Relaxed surfaces of SrNaK2CaY3Mn4O16 (P-1)

Miller indices refer to the conventional cell with roughly a = 7.5 Å, b = 7.5 Å, c = 12.3 Å, alpha = 90.0°, beta = 90.0°, gamma = 89.5°. A slab's termination, or an adsorbate's site, needn't be the most stable one. Unless it was free, the lattice is the bulk crystal's, which may come from another functional.

A (001) slab (2 Ca, 4 K, 8 Mn, 2 Na, 32 O, 2 Sr and 6 Y atoms, net moment 24 μB), relaxed in r2SCAN:
56
Lattice="7.4703 0 0 0.0757 7.4718 0 0 0 25.4809" pbc="T T F"
K 1.048 2.785 7.621
K 4.799 6.563 7.617
O 2.676 0.741 7.939
O 6.725 0.888 7.948
O 6.585 4.605 7.947
O 2.918 4.73 7.947
Sr 1 6.453 8.019
Na 4.811 2.821 8.103
Mn 2.831 0.875 9.67
Mn 6.592 0.902 9.704
Mn 2.91 4.625 9.694
Mn 6.607 4.611 9.699
O 4.701 0.907 9.787
O 2.886 2.743 9.842
O 1.024 4.625 9.867
O 6.646 6.487 9.892
O 6.594 2.76 10.027
O 0.983 0.893 10.103
O 4.759 4.618 10.06
O 2.908 6.486 10.066
Y 1.068 2.842 11.421
Y 4.83 6.596 11.411
Y 4.691 2.688 11.462
Ca 0.981 6.41 11.493
O 6.313 0.827 11.783
O 2.801 4.378 11.835
O 3.076 1.038 11.89
O 6.721 4.66 11.873
O 0.919 2.693 13.607
O 4.84 2.975 13.646
O 4.564 6.315 13.591
O 1.327 6.526 13.698
Ca 6.659 0.943 13.988
Y 2.949 4.664 14.019
Y 2.81 0.756 14.07
Y 6.572 4.51 14.06
O 4.732 0.866 15.415
O 2.881 2.735 15.421
O 6.657 6.459 15.378
O 1.046 4.592 15.454
O 0.994 0.866 15.589
O 6.617 2.727 15.614
O 4.754 4.61 15.638
O 2.939 6.445 15.694
Mn 1.033 2.741 15.782
Mn 4.73 2.728 15.787
Mn 1.049 6.451 15.777
Mn 4.809 6.477 15.811
Na 2.83 4.531 17.378
Sr 6.641 0.899 17.462
O 4.722 2.622 17.534
O 1.056 2.748 17.534
O 0.915 6.465 17.533
O 4.965 6.611 17.542
K 2.841 0.79 17.864
K 6.593 4.567 17.86

A (1-10) slab (4 Ca, 8 K, 16 Mn, 4 Na, 64 O, 4 Sr and 12 Y atoms, net moment 48 μB), relaxed in r2SCAN:
112
Lattice="10.6194 0 0 -0.0085 12.2793 0 0 0 26.0815" pbc="T T F"
O 0.95 2.764 8.04
O 6.414 2.786 7.967
O 1.583 9.711 8.074
O 6.899 9.666 8.079
K 2.674 7.31 8.45
K 8.118 7.34 8.607
O 2.868 4.581 8.67
O 7.975 4.711 8.829
Sr 5.342 4.865 8.879
Mn 2.373 2.964 9.042
Na 10.49 4.771 9.018
O 0.147 7.597 9.003
Mn 7.76 3.005 9.055
O 5.455 7.527 9.063
Mn 0.259 9.309 9.154
Mn 5.557 9.324 9.157
O 4.995 11.241 9.175
Ca 5.477 1.17 9.259
O 10.307 11.318 9.269
O 2.327 0.906 9.403
O 7.995 0.942 9.363
Y 0.014 1.221 9.363
Y 2.758 11.031 9.399
Y 8.058 11.025 9.399
O 4.066 2.697 10.249
O 9.396 2.889 10.292
O 3.868 9.28 10.359
O 9.213 9.334 10.376
O 6.741 2.923 10.518
O 1.404 3.012 10.549
O 1.247 9.637 10.622
O 6.562 9.636 10.614
O 5.187 4.911 11.412
Na 0.001 7.402 11.485
Mn 5.231 3.139 11.631
K 2.592 5.019 11.594
K 7.927 5.002 11.634
O 0.169 0.91 11.664
Y 2.541 1.384 11.745
Mn 10.546 3.248 11.703
Sr 5.226 7.397 11.664
O 7.767 7.443 11.68
O 5.569 1.013 11.848
Y 7.905 1.402 11.773
O 10.527 4.986 11.763
O 2.551 7.47 11.766
Mn 7.999 9.131 11.752
Mn 2.674 9.178 11.77
Ca 5.204 11.029 11.839
O 2.789 11.442 11.79
O 8.21 11.444 11.803
Y 10.505 10.957 11.864
O 3.911 2.814 12.902
O 9.215 2.853 12.931
O 9.367 9.282 12.991
O 4.051 9.377 13.002
O 1.246 2.999 13.079
O 6.549 3.094 13.091
O 6.701 9.523 13.15
O 1.386 9.563 13.18
Ca 0.094 1.347 14.242
Y 5.412 1.419 14.217
O 10.347 11.363 14.233
O 2.508 0.934 14.291
O 7.706 0.932 14.278
Mn 2.624 3.199 14.311
Mn 7.918 3.245 14.329
O 2.747 4.907 14.316
O 5.39 7.39 14.319
Y 2.756 10.992 14.336
Y 8.012 10.974 14.308
O 8.15 4.933 14.401
Sr 0.071 4.979 14.417
K 7.99 7.375 14.448
Mn 5.371 9.129 14.379
O 5.129 11.466 14.418
K 2.705 7.357 14.488
Mn 0.066 9.237 14.451
Na 5.296 4.974 14.597
O 0.11 7.465 14.669
O 4.051 2.739 15.46
O 9.354 2.74 15.468
O 3.894 9.365 15.532
O 9.176 9.453 15.563
O 6.704 3.042 15.706
O 1.43 3.096 15.722
O 6.52 9.488 15.79
O 1.231 9.679 15.832
Y 2.539 1.346 16.682
Y 7.859 1.352 16.682
Y 5.283 11.156 16.719
O 7.922 11.434 16.718
O 2.971 11.471 16.678
O 5.61 1.059 16.812
Ca 10.439 11.207 16.823
O 0.302 1.135 16.907
Mn 5.039 3.068 16.928
Mn 10.36 3.052 16.924
O 10.461 4.849 17.018
Mn 2.924 9.412 17.039
Mn 8.157 9.371 17.027
O 5.15 4.779 17.079
Na 5.427 7.605 17.063
Sr 10.574 7.511 17.202
O 7.942 7.665 17.253
O 2.429 7.796 17.411
K 7.798 5.037 17.474
K 2.623 5.067 17.631
O 3.714 2.666 18.007
O 9.018 2.711 18.002
O 4.348 9.612 18.042
O 9.503 9.59 18.114

A (100) slab (4 Ca, 8 K, 16 Mn, 4 Na, 64 O, 4 Sr and 12 Y atoms, net moment 48 μB), relaxed in r2SCAN:
112
Lattice="7.4722 0 0 -0.0592 12.2791 0 0 0 28.8835" pbc="T T F"
K 2.769 7.384 7.741
O 4.634 9.573 7.815
O 0.913 9.747 7.834
O 4.705 2.79 7.882
O 0.944 2.937 7.897
O 2.952 4.808 7.887
O 6.432 4.92 7.917
Sr 6.393 7.363 7.94
Mn 2.862 3.124 8.031
Mn 6.537 3.178 8.063
Ca 6.461 11.106 8.075
O 2.765 0.909 8.235
Y 2.766 11.078 8.239
O 6.591 0.981 8.357
O 0.754 7.57 9.431
Y 0.935 1.386 9.643
O 4.723 7.517 9.622
Na 4.605 4.901 9.719
K 0.996 5.028 9.727
Mn 0.888 9.308 9.666
Mn 4.643 9.307 9.686
O 4.46 11.374 9.746
Y 4.74 1.353 9.768
O 2.87 2.864 9.813
O 6.547 2.99 9.836
O 2.772 9.405 9.797
O 6.511 9.641 9.795
O 1.094 11.42 9.945
O 6.373 0.902 11.549
O 0.996 2.725 11.627
O 4.729 2.962 11.643
K 6.547 7.371 11.581
Na 2.914 7.495 11.595
O 0.955 9.362 11.606
O 4.646 9.576 11.624
O 3.071 0.938 11.716
Mn 2.856 3.141 11.674
Mn 6.621 3.112 11.715
O 2.762 4.896 11.68
Y 2.745 11.011 11.663
Y 6.585 10.997 11.739
O 6.762 4.83 11.836
O 0.884 11.338 13.243
Y 4.687 1.344 13.382
O 4.634 7.534 13.438
Ca 1.066 1.301 13.547
O 6.608 2.709 13.533
O 2.863 2.881 13.515
K 4.706 4.982 13.481
Mn 0.95 9.243 13.471
Mn 4.659 9.273 13.465
O 6.546 9.442 13.5
O 2.81 9.599 13.526
O 4.74 11.427 13.525
Sr 1.076 4.92 13.575
O 0.946 7.451 13.581
O 6.618 4.886 15.303
Sr 6.488 7.417 15.308
Ca 6.498 11.037 15.336
O 2.824 0.91 15.358
O 4.755 2.738 15.357
O 1.019 2.896 15.384
Mn 2.906 3.064 15.418
Mn 6.615 3.094 15.412
O 2.93 4.803 15.446
K 2.859 7.355 15.402
O 4.701 9.456 15.368
O 0.956 9.628 15.351
Y 2.878 10.993 15.502
O 6.681 0.999 15.641
O 0.802 7.507 17.047
Y 0.979 1.34 17.144
Y 4.819 1.326 17.221
O 4.803 7.441 17.204
Mn 0.943 9.226 17.168
Mn 4.708 9.196 17.21
O 2.836 9.375 17.241
O 4.493 11.399 17.168
O 2.918 2.762 17.26
O 6.609 2.975 17.277
Na 4.651 4.842 17.289
K 1.017 4.967 17.302
O 6.569 9.612 17.256
O 1.191 11.435 17.335
O 6.471 0.917 18.938
O 1.018 9.347 19.048
O 3.104 0.963 19.138
O 1.053 2.696 19.089
O 4.792 2.932 19.086
O 4.695 9.473 19.07
Y 2.825 10.985 19.115
Mn 2.922 3.03 19.197
Mn 6.676 3.029 19.217
K 6.568 7.31 19.157
Na 2.959 7.436 19.165
Y 6.63 10.952 19.241
O 2.841 4.82 19.262
O 6.811 4.767 19.453
O 0.973 11.356 20.527
Y 4.798 1.26 20.645
O 4.799 11.428 20.649
Ca 1.104 1.231 20.809
Mn 1.028 9.159 20.821
Sr 1.172 4.975 20.944
Mn 4.702 9.213 20.853
O 6.651 2.59 21.049
O 1.132 7.417 20.966
O 4.612 7.529 20.997
O 6.62 9.4 20.987
O 2.859 9.548 21.001
O 2.93 2.764 21.068
K 4.795 4.953 21.142

A (010) slab (6 Ca, 12 K, 24 Mn, 6 Na, 96 O, 6 Sr and 18 Y atoms, net moment 72 μB), relaxed in r2SCAN:
168
Lattice="7.4703 0 0 -0.0471 12.2792 0 0 0 36.5705" pbc="T T F"
K 6.615 7.417 7.646
O 6.747 4.795 7.938
O 0.972 9.762 7.936
O 1.038 2.784 7.952
O 4.787 2.887 8.014
O 4.805 9.827 7.955
Mn 6.659 3.093 8.119
O 2.795 4.81 8.11
Mn 2.886 3.063 8.155
O 3.013 0.955 8.277
Y 2.885 11.139 8.321
Y 6.64 11.089 8.296
O 6.557 0.884 8.432
Na 2.913 7.324 8.418
O 0.885 7.516 9.741
O 4.897 7.612 9.718
Y 4.811 1.405 9.836
Sr 0.985 4.932 9.798
K 4.8 5.019 9.789
Mn 1.008 9.326 9.812
O 2.879 9.391 9.808
Mn 4.761 9.358 9.819
Ca 0.997 1.357 9.873
O 2.875 2.827 9.949
O 6.688 3.003 9.91
O 1.204 11.36 9.937
O 6.615 9.678 9.972
O 4.51 11.441 9.991
O 6.513 1.082 11.741
O 4.752 2.92 11.737
O 2.841 4.923 11.654
K 2.894 7.427 11.721
Sr 6.596 7.51 11.748
O 1.047 9.488 11.736
O 4.701 9.507 11.748
Y 2.859 11.009 11.745
O 1.039 2.877 11.814
Mn 6.625 3.15 11.817
Mn 2.903 3.21 11.786
O 6.657 4.956 11.805
Ca 6.602 11.109 11.892
O 2.941 0.907 12.026
Y 1.142 1.381 13.627
Y 4.72 1.362 13.57
O 6.62 2.776 13.64
O 2.98 3 13.623
O 4.708 7.5 13.585
O 1.055 7.564 13.611
Mn 1.023 9.298 13.615
Mn 4.73 9.261 13.617
O 6.606 9.447 13.592
O 2.877 9.651 13.648
O 0.883 11.457 13.631
K 1.085 5.032 13.661
Na 4.739 4.985 13.704
O 4.84 11.429 13.713
O 2.869 0.966 15.224
K 6.587 7.396 15.441
Na 2.931 7.507 15.434
Y 6.581 11.033 15.373
O 4.788 2.768 15.511
O 1.058 2.898 15.46
Mn 2.939 3.12 15.502
Mn 6.638 3.097 15.484
O 6.618 4.834 15.461
O 4.754 9.517 15.484
O 1.014 9.603 15.478
O 6.664 0.931 15.585
O 2.931 4.88 15.595
Y 2.904 11.054 15.557
O 4.529 11.487 17.211
Ca 1.001 1.332 17.276
O 2.94 2.719 17.347
Sr 1.034 4.939 17.282
Mn 1.033 9.293 17.331
O 2.912 9.405 17.322
O 6.646 9.728 17.325
Y 4.877 1.383 17.447
O 6.692 2.929 17.363
K 4.802 5.035 17.384
O 0.923 7.496 17.35
Mn 4.799 9.332 17.363
O 1.293 11.384 17.38
O 4.947 7.607 17.481
O 2.779 4.818 19.09
Y 2.849 11.041 19.124
O 6.433 1.041 19.191
O 1.08 2.696 19.245
O 4.814 3.02 19.248
Mn 2.927 3.092 19.207
Mn 6.693 3.131 19.239
O 6.804 4.928 19.22
K 2.924 7.39 19.186
O 1.034 9.495 19.207
O 4.787 9.706 19.224
Sr 6.693 7.486 19.288
Ca 6.725 11.092 19.294
O 3.197 0.937 19.359
Y 4.822 1.37 21.014
O 4.796 7.544 20.975
O 1.063 11.493 20.986
O 6.712 2.822 21.092
O 2.972 2.907 21.086
Na 4.795 4.917 21.137
K 1.139 5.029 21.13
O 1.108 7.591 21.109
Mn 1.088 9.328 21.086
Mn 4.787 9.305 21.069
O 6.668 9.526 21.11
O 2.938 9.657 21.06
Y 1.145 1.391 21.198
O 4.857 11.458 21.346
O 2.887 0.995 22.858
O 6.843 0.968 22.939
O 4.849 2.774 22.923
Na 2.987 7.439 22.867
K 6.641 7.392 22.909
O 4.747 9.424 22.948
O 1.106 9.648 22.93
Y 6.584 11.043 22.944
O 1.12 2.978 22.978
Mn 6.703 3.126 22.956
Mn 2.996 3.163 22.953
O 3.018 4.924 22.985
O 6.671 4.86 22.959
Y 3.006 11.063 23
O 4.786 11.517 24.544
Ca 1.124 1.316 24.678
Y 4.867 1.416 24.826
O 3.025 2.917 24.823
O 6.679 2.936 24.834
Sr 1.13 4.914 24.822
K 4.833 4.998 24.849
O 1.069 7.468 24.766
Mn 4.824 9.215 24.784
Mn 1.101 9.275 24.754
O 2.974 9.505 24.834
O 6.687 9.547 24.756
O 1.213 11.343 24.829
O 4.886 7.501 24.917
O 3.216 0.983 26.579
O 6.523 1.064 26.634
O 1.111 2.747 26.598
O 4.851 9.598 26.621
O 1.038 9.422 26.66
Y 2.915 11.019 26.734
Ca 6.729 11.067 26.697
O 4.847 3.033 26.762
Mn 2.965 3.066 26.751
Mn 6.718 3.098 26.759
O 6.841 4.908 26.829
K 2.926 7.405 26.782
Sr 6.741 7.493 26.773
O 2.829 4.812 26.852
O 1.169 11.541 28.138
Y 4.841 1.286 28.25
Na 4.813 5.1 28.153
Y 1.086 1.335 28.275
O 4.713 11.47 28.293
Mn 4.84 9.361 28.416
O 4.931 7.614 28.461
Mn 1.067 9.331 28.451
O 2.921 2.597 28.615
O 6.754 2.662 28.635
O 0.979 7.63 28.633
O 2.939 9.537 28.556
O 6.688 9.64 28.619
K 1.111 5.008 28.925
